Relaxed structures: Fm-3m Pd(111) on P42/mnm MgSb2O6(001)

10 cells of Pd(111) on 3 of MgSb2O6(001), with [1-21] along [100]; the film is strained by +1.2% and −2.6% in the plane and +0.9% along its normal. The learned potential PET-MAD placed the film on the substrate, for up to three pairs of terminations. DFT then relaxed up to 6 Å on each side of the interface, with the rest of the substrate held and the rest of the film rigid, and the same atoms of each slab alone.

The interface (Mg12O72Pd60Sb24), relaxed in r2SCAN+rVV10:
168
Lattice="4.6503 0 0 0 13.9509 0 0 0 44.8" pbc="T T F"
O 1.28 1.277 7.047
O 3.373 3.37 7.043
O 1.28 5.928 7.047
O 3.373 8.02 7.043
O 1.28 10.578 7.047
O 3.373 12.67 7.043
Sb 0 0 7.483
Sb 0 4.65 7.483
Sb 0 9.3 7.483
Mg 2.325 2.324 8.657
Mg 2.325 6.974 8.657
Mg 2.325 11.624 8.657
O 3.736 0.913 8.959
O 0.914 3.735 8.959
O 3.736 5.564 8.959
O 0.914 8.385 8.959
O 3.736 10.214 8.959
O 0.914 13.035 8.959
O 1.405 1.403 10.456
O 3.245 3.246 10.455
Sb 0.001 4.649 10.495
O 1.405 6.054 10.456
O 3.245 7.896 10.455
Sb 0.001 9.299 10.495
O 1.405 10.704 10.456
O 3.245 12.547 10.455
Sb 0.001 13.949 10.495
O 3.729 0.924 11.96
Sb 2.326 2.325 11.954
O 0.923 3.727 11.961
O 3.729 5.574 11.96
Sb 2.326 6.975 11.954
O 0.923 8.378 11.961
O 3.729 10.225 11.96
Sb 2.326 11.625 11.954
O 0.923 13.028 11.961
Mg 0 0 13.523
O 1.437 1.437 13.523
O 3.213 3.213 13.523
Mg 0 4.65 13.523
O 1.437 6.087 13.523
O 3.213 7.864 13.523
Mg 0 9.301 13.523
O 1.437 10.737 13.523
O 3.213 12.514 13.523
O 3.729 0.921 15.108
Sb 2.325 2.325 15.073
O 0.921 3.729 15.108
O 3.729 5.571 15.108
Sb 2.325 6.975 15.073
O 0.921 8.38 15.108
O 3.729 10.221 15.108
Sb 2.325 11.626 15.073
O 0.921 13.03 15.108
Sb 0 0 16.6
O 1.404 1.404 16.564
O 3.246 3.246 16.564
Sb 0 4.65 16.6
O 1.404 6.055 16.564
O 3.246 7.896 16.564
Sb 0 9.301 16.6
O 1.404 10.705 16.564
O 3.246 12.547 16.564
O 3.762 0.888 18.15
Mg 2.325 2.325 18.15
O 0.888 3.762 18.15
O 3.762 5.539 18.15
Mg 2.325 6.975 18.15
O 0.888 8.412 18.15
O 3.762 10.189 18.15
Mg 2.325 11.626 18.15
O 0.888 13.063 18.15
Sb 0.003 0.014 19.71
O 1.391 1.423 19.746
Sb 4.649 4.643 19.722
O 1.394 6.046 19.732
O 3.254 7.88 19.725
Sb 4.65 9.293 19.696
O 1.395 10.706 19.701
O 3.255 12.559 19.703
O 3.261 3.231 19.75
O 3.706 0.891 21.215
Sb 2.326 2.323 21.237
O 0.943 3.753 21.232
O 3.711 5.55 21.223
Sb 2.321 6.969 21.203
O 0.927 8.377 21.173
O 3.719 10.218 21.162
Sb 2.33 11.632 21.155
O 0.926 13.033 21.192
O 1.4 10.691 22.637
O 3.25 7.891 22.71
O 3.218 12.443 22.744
O 1.392 1.429 22.774
O 3.259 3.159 22.804
O 1.397 6.174 22.793
Mg 4.638 9.308 22.811
Mg 4.649 4.676 22.936
Mg 4.646 13.887 22.892
Sb 2.279 11.457 24.191
Sb 2.319 2.263 24.311
Sb 2.331 7.125 24.271
O 3.633 0.776 24.436
O 1.024 8.585 24.388
O 3.734 10.2 24.439
O 0.981 12.871 24.42
O 1.033 3.767 24.451
O 3.654 5.683 24.45
Pd 1.195 9.771 26.226
Pd 3.485 0.106 26.393
Pd 3.537 8.334 26.392
Pd 1.182 1.439 26.539
Pd 1.183 4.174 26.462
Pd 3.564 5.532 26.488
Pd 3.499 11.248 26.466
Pd 1.106 12.689 26.478
Pd 3.519 2.839 26.559
Pd 1.211 6.894 26.564
Pd 2.83 12.581 28.647
Pd 0.485 8.406 28.71
Pd 2.804 9.773 28.694
Pd 0.516 11.148 28.65
Pd 0.469 0.012 28.758
Pd 2.79 1.411 28.799
Pd 0.457 2.814 28.803
Pd 2.776 4.232 28.766
Pd 0.47 5.584 28.769
Pd 2.829 7.015 28.753
Pd 4.414 1.385 31.016
Pd 2.081 2.8 31.018
Pd 4.39 4.204 31.014
Pd 2.068 5.61 31
Pd 4.403 7.005 31
Pd 2.083 8.4 30.99
Pd 4.408 9.787 30.964
Pd 2.077 11.171 30.959
Pd 4.399 12.537 30.965
Pd 2.087 13.925 30.982
Pd 3.66 0.006 33.242
Pd 1.334 1.401 33.242
Pd 3.66 2.796 33.242
Pd 1.334 4.191 33.242
Pd 3.66 5.587 33.242
Pd 1.334 6.982 33.242
Pd 3.66 8.377 33.242
Pd 1.334 9.772 33.242
Pd 3.66 11.167 33.242
Pd 1.334 12.562 33.242
Pd 0.619 0.008 35.478
Pd 2.945 1.403 35.478
Pd 0.619 2.798 35.478
Pd 2.945 4.193 35.478
Pd 0.619 5.588 35.478
Pd 2.945 6.983 35.478
Pd 0.619 8.378 35.478
Pd 2.945 9.774 35.478
Pd 0.619 11.169 35.478
Pd 2.945 12.564 35.478
Pd 2.229 0.007 37.748
Pd 4.554 1.403 37.748
Pd 2.229 2.798 37.748
Pd 4.554 4.193 37.748
Pd 2.229 5.588 37.748
Pd 4.554 6.983 37.748
Pd 2.229 8.378 37.748
Pd 4.554 9.773 37.748
Pd 2.229 11.168 37.748
Pd 4.554 12.563 37.748

The strained slab of Fm-3m Pd(111) alone (Pd60), relaxed in r2SCAN+rVV10:
60
Lattice="4.6503 0 0 0 13.9509 0 0 0 25.6" pbc="T T F"
Pd 1.153 1.39 7.17
Pd 3.477 2.786 7.171
Pd 1.15 4.181 7.172
Pd 3.474 5.574 7.172
Pd 1.15 6.971 7.172
Pd 3.477 8.365 7.171
Pd 1.153 9.761 7.172
Pd 3.478 11.155 7.171
Pd 1.154 12.55 7.173
Pd 3.479 13.946 7.171
Pd 2.778 1.391 9.441
Pd 0.455 2.783 9.442
Pd 2.781 4.18 9.441
Pd 0.456 5.576 9.443
Pd 2.78 6.97 9.443
Pd 0.455 8.366 9.443
Pd 2.78 9.761 9.442
Pd 0.454 11.156 9.444
Pd 2.779 12.551 9.442
Pd 0.453 13.946 9.443
Pd 4.405 1.389 11.683
Pd 2.08 2.784 11.683
Pd 4.405 4.179 11.682
Pd 2.081 5.574 11.683
Pd 4.405 6.969 11.683
Pd 2.081 8.364 11.682
Pd 4.406 9.759 11.684
Pd 2.082 11.154 11.682
Pd 4.406 12.55 11.684
Pd 2.081 13.945 11.683
Pd 1.371 1.388 13.924
Pd 3.696 2.783 13.924
Pd 1.371 4.178 13.924
Pd 3.696 5.573 13.924
Pd 1.371 6.968 13.924
Pd 3.696 8.363 13.924
Pd 1.371 9.758 13.924
Pd 3.696 11.153 13.924
Pd 1.371 12.549 13.924
Pd 3.696 13.944 13.924
Pd 2.981 1.39 16.16
Pd 0.656 2.785 16.16
Pd 2.981 4.18 16.16
Pd 0.656 5.575 16.16
Pd 2.981 6.97 16.16
Pd 0.656 8.365 16.16
Pd 2.981 9.76 16.16
Pd 0.656 11.155 16.16
Pd 2.981 12.55 16.16
Pd 0.656 13.945 16.16
Pd 4.591 1.389 18.43
Pd 2.265 2.784 18.43
Pd 4.591 4.179 18.43
Pd 2.265 5.574 18.43
Pd 4.591 6.969 18.43
Pd 2.265 8.364 18.43
Pd 4.591 9.76 18.43
Pd 2.265 11.155 18.43
Pd 4.591 12.55 18.43
Pd 2.265 13.945 18.43
